Relaxed structures: amorphous Al0.8Ho0.2O1.5 on GaN

The learned potential PET-MAD made the insulator by melting and quenching. DFT then relaxed each cell, the stacks only partly.

A periodic stack with two interfaces, and hydrogen caps where the channel is cut (Al40Ga120H18Ho10N120O84), relaxed in r2SCAN:
392
Lattice="9.5674 5.5237 0 -9.5674 5.5237 0 0 0 45.9141" pbc="T T T"
Ga -6.409 5.496 0.016
Ga -3.143 5.536 0.035
Ga 3.223 5.546 0.018
Ga 0.004 5.586 0.019
Ga 1.588 8.263 0.048
Ga 1.611 2.763 0.083
Ga -4.789 8.244 0.059
N -0.015 1.824 0.597
N -3.186 1.852 0.647
N -4.781 4.621 0.598
N 1.604 4.634 0.631
N 4.783 4.577 0.626
N 7.933 4.611 0.566
N -0.046 7.42 0.648
N 1.575 10.115 0.649
N -1.547 4.593 0.666
N -6.381 7.327 0.683
N -3.186 7.359 0.668
N 3.206 7.398 0.677
Ga 7.963 4.601 2.547
Ga -3.187 1.841 2.584
Ga -0.01 1.836 2.575
Ga -4.784 4.604 2.577
Ga -1.584 4.598 2.6
Ga 1.595 4.613 2.591
Ga 4.787 4.603 2.583
Ga -6.375 7.358 2.617
Ga -3.183 7.365 2.601
Ga -0.013 7.377 2.591
Ga 3.194 7.373 2.606
Ga 1.589 10.126 2.597
N 0 0 3.237
N -4.784 2.762 3.237
N -1.595 2.762 3.237
N 1.595 2.762 3.237
N 4.784 2.762 3.237
N -6.378 5.524 3.237
N -3.189 5.524 3.237
N 0 5.524 3.237
N 3.189 5.524 3.237
N 6.378 5.524 3.237
N -1.595 8.286 3.237
N 1.595 8.286 3.237
Ga 0 0 5.194
Ga -4.784 2.762 5.194
Ga -1.595 2.762 5.194
Ga 1.595 2.762 5.194
Ga 4.784 2.762 5.194
Ga -6.378 5.524 5.194
Ga -3.189 5.524 5.194
Ga 0 5.524 5.194
Ga 3.189 5.524 5.194
Ga 6.378 5.524 5.194
Ga -1.595 8.286 5.194
Ga 1.595 8.286 5.194
N -3.189 1.841 5.834
N 0 1.841 5.834
N 3.189 1.841 5.834
N -7.973 4.603 5.834
N -4.784 4.603 5.834
N -1.595 4.603 5.834
N 1.595 4.603 5.834
N 4.784 4.603 5.834
N 7.973 4.603 5.834
N -3.189 7.365 5.834
N 0 7.365 5.834
N 3.189 7.365 5.834
Ga -3.189 1.841 7.792
Ga 0 1.841 7.792
Ga 3.189 1.841 7.792
Ga -7.973 4.603 7.792
Ga -4.784 4.603 7.792
Ga -1.595 4.603 7.792
Ga 1.595 4.603 7.792
Ga 4.784 4.603 7.792
Ga 7.973 4.603 7.792
Ga -3.189 7.365 7.792
Ga 0 7.365 7.792
Ga 3.189 7.365 7.792
N 0 0 8.432
N -4.784 2.762 8.432
N -1.595 2.762 8.432
N 1.595 2.762 8.432
N 4.784 2.762 8.432
N -6.378 5.524 8.432
N -3.189 5.524 8.432
N 0 5.524 8.432
N 3.189 5.524 8.432
N 6.378 5.524 8.432
N -1.595 8.286 8.432
N 1.595 8.286 8.432
Ga 0 0 10.389
Ga -4.784 2.762 10.389
Ga -1.595 2.762 10.389
Ga 1.595 2.762 10.389
Ga 4.784 2.762 10.389
Ga -6.378 5.524 10.389
Ga -3.189 5.524 10.389
Ga 0 5.524 10.389
Ga 3.189 5.524 10.389
Ga 6.378 5.524 10.389
Ga -1.595 8.286 10.389
Ga 1.595 8.286 10.389
N -3.189 1.841 11.029
N 0 1.841 11.029
N 3.189 1.841 11.029
N -7.973 4.603 11.029
N -4.784 4.603 11.029
N -1.595 4.603 11.029
N 1.595 4.603 11.029
N 4.784 4.603 11.029
N 7.973 4.603 11.029
N -3.189 7.365 11.029
N 0 7.365 11.029
N 3.189 7.365 11.029
H -3.189 1.841 12.049
H 0 1.841 12.049
H 3.189 1.841 12.049
H -7.973 4.603 12.049
H -1.595 4.603 12.049
H 4.784 4.603 12.049
H -3.189 7.365 12.049
H 0 7.365 12.049
H 3.189 7.365 12.049
H -3.189 1.841 16.009
H 0 1.841 16.009
H 3.189 1.841 16.009
H -7.973 4.603 16.009
H -1.595 4.603 16.009
H 4.784 4.603 16.009
H -3.189 7.365 16.009
H 0 7.365 16.009
H 3.189 7.365 16.009
N -3.189 1.841 17.029
N 0 1.841 17.029
N 3.189 1.841 17.029
N -7.973 4.603 17.029
N -4.784 4.603 17.029
N -1.595 4.603 17.029
N 1.595 4.603 17.029
N 4.784 4.603 17.029
N 7.973 4.603 17.029
N -3.189 7.365 17.029
N 0 7.365 17.029
N 3.189 7.365 17.029
Ga 0 0 17.669
Ga -4.784 2.762 17.669
Ga -1.595 2.762 17.669
Ga 1.595 2.762 17.669
Ga 4.784 2.762 17.669
Ga -6.378 5.524 17.669
Ga -3.189 5.524 17.669
Ga 0 5.524 17.669
Ga 3.189 5.524 17.669
Ga 6.378 5.524 17.669
Ga -1.595 8.286 17.669
Ga 1.595 8.286 17.669
N 0 0 19.626
N -4.784 2.762 19.626
N -1.595 2.762 19.626
N 1.595 2.762 19.626
N 4.784 2.762 19.626
N -6.378 5.524 19.626
N -3.189 5.524 19.626
N 0 5.524 19.626
N 3.189 5.524 19.626
N 6.378 5.524 19.626
N -1.595 8.286 19.626
N 1.595 8.286 19.626
Ga -3.189 1.841 20.266
Ga 0 1.841 20.266
Ga 3.189 1.841 20.266
Ga -7.973 4.603 20.266
Ga -4.784 4.603 20.266
Ga -1.595 4.603 20.266
Ga 1.595 4.603 20.266
Ga 4.784 4.603 20.266
Ga 7.973 4.603 20.266
Ga -3.189 7.365 20.266
Ga 0 7.365 20.266
Ga 3.189 7.365 20.266
N -3.189 1.841 22.223
N 0 1.841 22.223
N 3.189 1.841 22.223
N -7.973 4.603 22.223
N -4.784 4.603 22.223
N -1.595 4.603 22.223
N 1.595 4.603 22.223
N 4.784 4.603 22.223
N 7.973 4.603 22.223
N -3.189 7.365 22.223
N 0 7.365 22.223
N 3.189 7.365 22.223
Ga 0 0 22.863
Ga -4.784 2.762 22.863
Ga -1.595 2.762 22.863
Ga 1.595 2.762 22.863
Ga 4.784 2.762 22.863
Ga -6.378 5.524 22.863
Ga -3.189 5.524 22.863
Ga 0 5.524 22.863
Ga 3.189 5.524 22.863
Ga 6.378 5.524 22.863
Ga -1.595 8.286 22.863
Ga 1.595 8.286 22.863
N 0 0 24.82
N -4.784 2.762 24.82
N -1.595 2.762 24.82
N 1.595 2.762 24.82
N 4.784 2.762 24.82
N -6.378 5.524 24.82
N -3.189 5.524 24.82
N 0 5.524 24.82
N 3.189 5.524 24.82
N 6.378 5.524 24.82
N -1.595 8.286 24.82
N 1.595 8.286 24.82
Ga -0.003 7.365 25.45
Ga 3.197 7.364 25.442
Ga -1.599 10.119 25.449
Ga 3.184 1.849 25.483
Ga -0.005 1.858 25.458
Ga -4.798 4.606 25.475
Ga -1.603 4.605 25.479
Ga 1.593 4.599 25.477
Ga 4.798 4.596 25.45
Ga -3.182 7.37 25.499
Ga 6.392 7.354 25.495
Ga 1.595 10.123 25.474
N -0.023 1.891 27.389
N 3.167 1.868 27.449
N -4.858 4.614 27.429
N -1.642 4.628 27.439
N 1.589 4.602 27.442
N 4.839 4.561 27.373
N 3.233 7.346 27.363
N 0.001 7.355 27.372
N -1.582 10.09 27.373
N 1.562 10.109 27.45
N 6.422 7.318 27.474
N -3.165 7.377 27.505
Ga -0.047 0.037 27.948
Ga -0.011 5.548 28.028
Ga 3.23 5.5 27.974
Ga 1.621 8.229 28.031
Ga 4.796 8.263 28.026
Ga -1.599 2.787 28.128
Ga 1.559 2.77 28.134
Ga 4.778 2.763 28.073
Ga 6.428 5.447 28.111
Ga -6.474 5.547 28.108
Ga -3.259 5.529 28.078
Ga -1.525 8.294 28.106
O -0.351 0.297 29.744
O 3.69 5.328 29.718
O 1.726 7.722 29.759
O -4.559 2.71 29.852
O 1.095 2.699 29.949
O 6.601 4.844 29.909
O -3.787 5.445 29.915
O -0.054 5.563 29.907
O -0.981 8.392 29.939
O -1.696 3.327 29.989
O -6.758 6.019 29.951
O -4.824 8.2 30.035
Al -3.35 3.775 30.629
Al 4.975 4.434 30.571
Al -5.137 6.485 30.595
Al -0.061 3.881 30.656
Al 0.217 7.204 30.705
Al -1.075 10.026 30.73
Al 1.021 0.832 30.832
Ho 3.532 7.075 31.097
O 0.839 10.07 31.454
O 4.621 5.297 32.054
O 1.452 7.078 32.056
O 0.174 1.589 32.235
O -3.505 3.721 32.303
O 0.287 4.436 32.277
O -5.218 6.182 32.29
O 3.417 8.92 32.329
O -1.545 10.141 32.441
Al 1.678 8.937 32.484
O -0.882 7.255 32.551
Al -4.853 4.415 33.163
Al 0.361 6.065 33.303
Al -0.879 0.599 33.441
Al -1.736 8.579 33.418
O -3.534 8.438 33.49
Al -0.2 3.37 33.63
Al -4.545 7.043 33.689
O -1.469 2.256 34.043
Ho 5.225 4.995 34.094
O 1.341 8.65 34.148
O -3.667 5.641 34.178
O -0.76 4.99 34.408
O -9.004 5.657 34.469
O 1.771 5.894 34.474
O 7.255 5.626 34.627
O 1.258 3 34.663
O -5.743 4.192 34.748
O -5.944 6.925 34.783
Al 1.792 1.337 34.937
O 5.065 7.04 34.9
O -1.159 8.876 35.066
Al -2.336 5.134 35.16
Ho 3.007 7.725 35.215
Al -2.781 1.952 35.291
Al 2.057 4.439 35.446
Al 0.49 9.472 35.439
O 3.801 4.271 35.518
O -2.956 3.634 35.911
Al -5.762 5.465 35.929
Al 7.696 4.995 36.249
O -7.39 6.058 36.488
O -2.528 6.029 36.702
O -2.083 1.223 36.816
O 1.704 8.627 36.781
O -0.216 10.299 36.895
O 6.467 4.041 37.03
O 1.703 4.446 37.156
O -4.926 5.002 37.378
Al -2.993 4.496 37.529
O -0.037 6.609 37.636
Ho 4.319 3.908 37.689
O -1.214 3.793 37.84
Al -8.482 5.561 37.792
Al 0.192 4.885 37.951
Ho -2.059 7.717 38.012
Al -1.381 2.048 38.218
Al 0.963 7.898 38.235
O 0.228 1.386 38.556
O 4.432 5.536 39.015
Al -5.437 4.867 39.089
O -7.264 5.251 39.071
O -3.449 4.244 39.225
O -3.82 8.531 39.242
O -0.279 8.808 39.183
O -2.529 1.703 39.525
O 3.091 3.116 39.55
O 1.9 7.356 39.629
O 0.568 4.872 39.697
O -1.905 6.3 39.712
O -5.484 3.327 40.044
Ho 6.257 5.088 40.093
O -4.825 6.205 40.09
Ho 2.64 5.288 40.237
Ho 1.644 1.564 40.257
Al -3.719 2.78 40.379
Al -5.042 7.965 40.514
Al -3.233 5.58 40.694
Al -0.479 5.915 40.652
Al 2.65 8.375 40.85
Al -0.236 8.958 40.943
O -1.465 10.117 41.359
O 1.435 9.535 41.626
O 0.079 1.88 41.735
O 5.227 3.73 41.685
O -3.493 4.02 41.691
O 5.81 6.822 41.677
O 3.203 1.857 41.788
O -0.243 7.357 41.751
O -1.191 5.02 41.998
O -3.071 6.847 42.048
O 3.149 7.223 42.078
O 1.667 5.124 42.151
Ho 8.023 6.258 42.691
Ho 0.29 3.679 42.869
Al -3.57 8.27 42.947
Al -1.524 6.475 43.079
Al 1.828 6.551 43.228
Al 4.732 6.736 43.151
Al -3.104 3.809 43.364
Al 1.503 9.937 43.394
Al -6.446 7.268 43.477
O -4.475 2.818 44.044
O -1.658 2.82 43.974
O -6.748 5.543 44.03
O 6.158 5.735 44.009
O -2.029 8.086 43.985
O 0.041 10.774 44.006
O 0.132 5.918 44.105
O -4.895 7.908 44.136
O 1.629 8.296 44.093
O 1.809 2.693 44.184
O -2.768 5.351 44.163
O 3.329 5.984 44.16
Ga 6.332 5.55 45.826
Ga -1.65 8.297 45.816
Ga -4.772 2.77 45.898
Ga -1.607 2.767 45.893
Ga -0.012 11.017 45.867

A periodic stack with two interfaces, and hydrogen caps where the channel is cut (Al40Ga120H18Ho10N120O84), relaxed in r2SCAN:
392
Lattice="9.5674 5.5237 0 -9.5674 5.5237 0 0 0 46.4532" pbc="T T T"
Ga -0.114 5.517 0.004
Ga 6.381 5.511 0.02
Ga -3.287 5.527 0.07
Ga -1.655 8.265 0.103
Ga 1.603 8.264 0.076
Ga 0.01 11.004 0.142
N -0.062 1.837 0.6
N 3.092 1.837 0.569
N -4.852 4.548 0.615
N 1.524 4.607 0.592
N 4.757 4.588 0.564
N -3.316 7.401 0.628
N -0.017 7.351 0.637
N 6.368 7.356 0.644
N -1.683 4.584 0.682
N 3.19 7.317 0.652
N -1.62 10.104 0.69
N 1.619 10.089 0.728
Ga 3.179 1.845 2.543
Ga -3.185 1.845 2.59
Ga -0.006 1.853 2.573
Ga -7.959 4.6 2.635
Ga -4.798 4.593 2.583
Ga -1.607 4.596 2.608
Ga 1.585 4.603 2.564
Ga 4.781 4.591 2.552
Ga 7.967 4.601 2.623
Ga -3.22 7.376 2.577
Ga 0.002 7.361 2.602
Ga 3.195 7.356 2.598
N 0 0 3.237
N -4.784 2.762 3.237
N -1.595 2.762 3.237
N 1.595 2.762 3.237
N 4.784 2.762 3.237
N -6.378 5.524 3.237
N -3.189 5.524 3.237
N 0 5.524 3.237
N 3.189 5.524 3.237
N 6.378 5.524 3.237
N -1.595 8.286 3.237
N 1.595 8.286 3.237
Ga 0 0 5.194
Ga -4.784 2.762 5.194
Ga -1.595 2.762 5.194
Ga 1.595 2.762 5.194
Ga 4.784 2.762 5.194
Ga -6.378 5.524 5.194
Ga -3.189 5.524 5.194
Ga 0 5.524 5.194
Ga 3.189 5.524 5.194
Ga 6.378 5.524 5.194
Ga -1.595 8.286 5.194
Ga 1.595 8.286 5.194
N -3.189 1.841 5.835
N 0 1.841 5.835
N 3.189 1.841 5.835
N -7.973 4.603 5.835
N -4.784 4.603 5.835
N -1.595 4.603 5.835
N 1.595 4.603 5.835
N 4.784 4.603 5.835
N 7.973 4.603 5.835
N -3.189 7.365 5.835
N 0 7.365 5.835
N 3.189 7.365 5.835
Ga -3.189 1.841 7.792
Ga 0 1.841 7.792
Ga 3.189 1.841 7.792
Ga -7.973 4.603 7.792
Ga -4.784 4.603 7.792
Ga -1.595 4.603 7.792
Ga 1.595 4.603 7.792
Ga 4.784 4.603 7.792
Ga 7.973 4.603 7.792
Ga -3.189 7.365 7.792
Ga 0 7.365 7.792
Ga 3.189 7.365 7.792
N 0 0 8.432
N -4.784 2.762 8.432
N -1.595 2.762 8.432
N 1.595 2.762 8.432
N 4.784 2.762 8.432
N -6.378 5.524 8.432
N -3.189 5.524 8.432
N 0 5.524 8.432
N 3.189 5.524 8.432
N 6.378 5.524 8.432
N -1.595 8.286 8.432
N 1.595 8.286 8.432
Ga 0 0 10.389
Ga -4.784 2.762 10.389
Ga -1.595 2.762 10.389
Ga 1.595 2.762 10.389
Ga 4.784 2.762 10.389
Ga -6.378 5.524 10.389
Ga -3.189 5.524 10.389
Ga 0 5.524 10.389
Ga 3.189 5.524 10.389
Ga 6.378 5.524 10.389
Ga -1.595 8.286 10.389
Ga 1.595 8.286 10.389
N -3.189 1.841 11.029
N 0 1.841 11.029
N 3.189 1.841 11.029
N -7.973 4.603 11.029
N -4.784 4.603 11.029
N -1.595 4.603 11.029
N 1.595 4.603 11.029
N 4.784 4.603 11.029
N 7.973 4.603 11.029
N -3.189 7.365 11.029
N 0 7.365 11.029
N 3.189 7.365 11.029
H -3.189 1.841 12.049
H 0 1.841 12.049
H 3.189 1.841 12.049
H -7.973 4.603 12.049
H -1.595 4.603 12.049
H 4.784 4.603 12.049
H -3.189 7.365 12.049
H 0 7.365 12.049
H 3.189 7.365 12.049
H -3.189 1.841 16.009
H 0 1.841 16.009
H 3.189 1.841 16.009
H -7.973 4.603 16.009
H -1.595 4.603 16.009
H 4.784 4.603 16.009
H -3.189 7.365 16.009
H 0 7.365 16.009
H 3.189 7.365 16.009
N -3.189 1.841 17.029
N 0 1.841 17.029
N 3.189 1.841 17.029
N -7.973 4.603 17.029
N -4.784 4.603 17.029
N -1.595 4.603 17.029
N 1.595 4.603 17.029
N 4.784 4.603 17.029
N 7.973 4.603 17.029
N -3.189 7.365 17.029
N 0 7.365 17.029
N 3.189 7.365 17.029
Ga 0 0 17.669
Ga -4.784 2.762 17.669
Ga -1.595 2.762 17.669
Ga 1.595 2.762 17.669
Ga 4.784 2.762 17.669
Ga -6.378 5.524 17.669
Ga -3.189 5.524 17.669
Ga 0 5.524 17.669
Ga 3.189 5.524 17.669
Ga 6.378 5.524 17.669
Ga -1.595 8.286 17.669
Ga 1.595 8.286 17.669
N 0 0 19.626
N -4.784 2.762 19.626
N -1.595 2.762 19.626
N 1.595 2.762 19.626
N 4.784 2.762 19.626
N -6.378 5.524 19.626
N -3.189 5.524 19.626
N 0 5.524 19.626
N 3.189 5.524 19.626
N 6.378 5.524 19.626
N -1.595 8.286 19.626
N 1.595 8.286 19.626
Ga -3.189 1.841 20.266
Ga 0 1.841 20.266
Ga 3.189 1.841 20.266
Ga -7.973 4.603 20.266
Ga -4.784 4.603 20.266
Ga -1.595 4.603 20.266
Ga 1.595 4.603 20.266
Ga 4.784 4.603 20.266
Ga 7.973 4.603 20.266
Ga -3.189 7.365 20.266
Ga 0 7.365 20.266
Ga 3.189 7.365 20.266
N -3.189 1.841 22.223
N 0 1.841 22.223
N 3.189 1.841 22.223
N -7.973 4.603 22.223
N -4.784 4.603 22.223
N -1.595 4.603 22.223
N 1.595 4.603 22.223
N 4.784 4.603 22.223
N 7.973 4.603 22.223
N -3.189 7.365 22.223
N 0 7.365 22.223
N 3.189 7.365 22.223
Ga 0 0 22.863
Ga -4.784 2.762 22.863
Ga -1.595 2.762 22.863
Ga 1.595 2.762 22.863
Ga 4.784 2.762 22.863
Ga -6.378 5.524 22.863
Ga -3.189 5.524 22.863
Ga 0 5.524 22.863
Ga 3.189 5.524 22.863
Ga 6.378 5.524 22.863
Ga -1.595 8.286 22.863
Ga 1.595 8.286 22.863
N 0 0 24.82
N -4.784 2.762 24.82
N -1.595 2.762 24.82
N 1.595 2.762 24.82
N 4.784 2.762 24.82
N -6.378 5.524 24.82
N -3.189 5.524 24.82
N 0 5.524 24.82
N 3.189 5.524 24.82
N 6.378 5.524 24.82
N -1.595 8.286 24.82
N 1.595 8.286 24.82
Ga -4.788 4.603 25.421
Ga -1.582 4.603 25.427
Ga -3.175 1.834 25.461
Ga 0.003 1.846 25.462
Ga -7.973 4.609 25.498
Ga 1.592 4.613 25.479
Ga 4.797 4.599 25.478
Ga 7.979 4.606 25.518
Ga -6.363 7.359 25.499
Ga -3.182 7.385 25.492
Ga 0.003 7.367 25.477
Ga 3.187 7.371 25.46
N -4.76 4.601 27.33
N -1.544 4.625 27.337
N -3.119 1.836 27.4
N 0.042 1.896 27.403
N 4.836 4.599 27.416
N 0.05 7.372 27.413
N 3.22 7.394 27.416
N -7.955 4.634 27.469
N 1.621 4.642 27.46
N -6.319 7.348 27.49
N -3.134 7.408 27.473
N -1.539 10.147 27.499
Ga -3.157 5.523 27.9
Ga -4.715 2.776 27.956
Ga -1.568 2.814 28.018
Ga 1.646 2.779 28.023
Ga 3.249 5.558 28.001
Ga 0.038 0.079 28.118
Ga -6.313 5.477 28.108
Ga -0.013 5.552 28.085
Ga 1.615 8.3 28.087
Ga 6.429 5.529 28.154
Ga -4.718 8.302 28.159
Ga -1.497 8.295 28.165
O -3.172 5.146 29.67
O 4.984 8.161 29.808
O 0.108 0.613 29.904
O 1.735 2.958 29.93
O -1.312 3.105 29.857
O -6.046 4.966 29.883
O 3.506 5.47 29.874
O -0.374 5.709 29.926
O 1.529 8.274 29.939
O 4.735 2.903 30.048
O 6.274 5.626 29.975
O -1.251 8.218 29.98
Al 3.266 3.778 30.489
Al 4.88 6.517 30.523
Al 0.103 2.375 30.664
Al -4.441 4.3 30.667
Al -1.689 4.705 30.698
Al 0.159 7.23 30.898
Al 2.483 9.431 30.962
Al -0.072 10.847 31.516
Ho -2.754 8.413 31.586
O -5.601 3.678 31.921
O 0.037 3.823 31.92
O -3.051 4.693 31.937
O 1.465 6.531 31.877
O 1.33 10.073 31.995
O -1.517 10.096 32.107
O -0.377 1.458 32.178
O 2.947 4.132 32.183
O 5.051 6.763 32.266
O -1.041 7.071 32.309
Al 1.321 4.961 32.436
Ho 7.042 6.182 33.044
Al 4.431 8.137 33.242
O 5.746 4.307 33.33
O -3.44 7.11 33.331
Al 0.218 2.723 33.492
Al 3.976 4.268 33.594
Al -3.633 5.285 33.616
O -3.725 3.442 34.017
O 1.553 1.753 34.112
O 1.05 4.375 34.115
Al -1.194 6.851 34.074
O -5.465 5.431 34.313
O 4.174 2.78 34.457
O 3.25 8.095 34.478
O -1.107 2.241 34.574
Al -6.391 6.938 34.639
Al -3.551 8.488 34.615
O -2.2 5.532 34.831
O 3.468 5.394 34.881
O -1.764 8.326 34.933
Al -6.555 4.15 35.095
O 6.184 6.578 35.053
O 0.389 6.732 35.108
O 1.305 10.129 35.15
Al -2.696 2.682 35.235
Al 1.658 5.486 35.349
Al 4.995 5.627 35.865
Ho 0.647 1.109 36.106
Ho 0.111 8.689 36.068
O 5.671 4.017 36.194
O -6.676 6.776 36.38
Al -2.518 5.417 36.595
O -2.671 3.642 36.688
O -6.059 4.186 36.842
O -3.871 6.485 37.099
O 0.708 2.973 37.178
O 2.063 5.285 37.178
Al -5.512 5.86 37.295
O 4.604 6.507 37.352
O -1.249 1.064 37.471
O -1.256 5.563 37.819
O 1.609 7.918 37.751
O 0.854 10.498 37.759
Al 2.884 6.69 37.873
O -1.351 9.041 37.892
Ho -1.185 3.147 38.243
Al 1.794 3.798 38.24
Ho -3.637 8.797 38.22
Al 2.306 9.614 38.234
Al 8.776 5.17 38.375
O -6.05 5.501 38.924
O 3.304 3.192 38.984
Al 5.343 6.81 39.007
Ho -0.589 7.138 39.028
O -3.181 2.666 39.476
O 6.23 5.378 39.524
O 3.58 6.867 39.513
O 0.63 3.955 39.612
O -2.556 7.617 39.76
O 2.274 9.165 40.041
O 8.89 5.512 40.083
O 0.932 6.483 40.528
Al 3.083 2.574 40.645
Al -6.346 5.071 40.584
Al 2.405 7.491 40.741
O -7.437 6.483 41.046
Al 7.256 5.727 41.081
Al 0.768 4.72 41.258
O -4.915 7.754 41.342
Al -3.172 8.025 41.33
Ho -3.167 3.632 41.376
Al -9.09 5.773 41.439
O -5.023 4.827 41.692
O 2.389 3.698 41.778
O 6.973 4.096 41.813
O -1.038 4.042 41.931
O 6.281 7.127 42.105
O -0.966 0.719 42.342
O 3.157 7.477 42.251
O 0.965 9.925 42.438
O -2.722 6.799 42.492
O 0.954 5.093 42.995
Ho -5.022 6.518 43.262
Al 2.4 4.117 43.583
Ho -1.325 9.973 43.569
Al -0.378 4.013 43.666
Al 3.268 7.236 43.904
Al 6.514 7.221 43.869
Al 1.703 9.948 44.008
Al -2.038 6.543 44.056
O 3.969 2.878 44.424
O -1.793 2.868 44.481
O 1.11 3.17 44.538
O -6.508 5.415 44.533
O 3.09 5.567 44.545
O 4.892 7.785 44.573
O -0.83 5.445 44.71
O 6.775 5.67 44.661
O -3.527 5.84 44.721
O -1.668 8.123 44.714
O 2.045 8.323 44.69
O 0.297 10.574 44.862
Ga 4.616 2.789 46.221
Ga 1.492 2.762 46.329
Ga -1.649 2.776 46.395
Ga -6.424 5.507 46.418
Ga 3.147 5.494 46.428
Ga 4.774 8.229 46.437
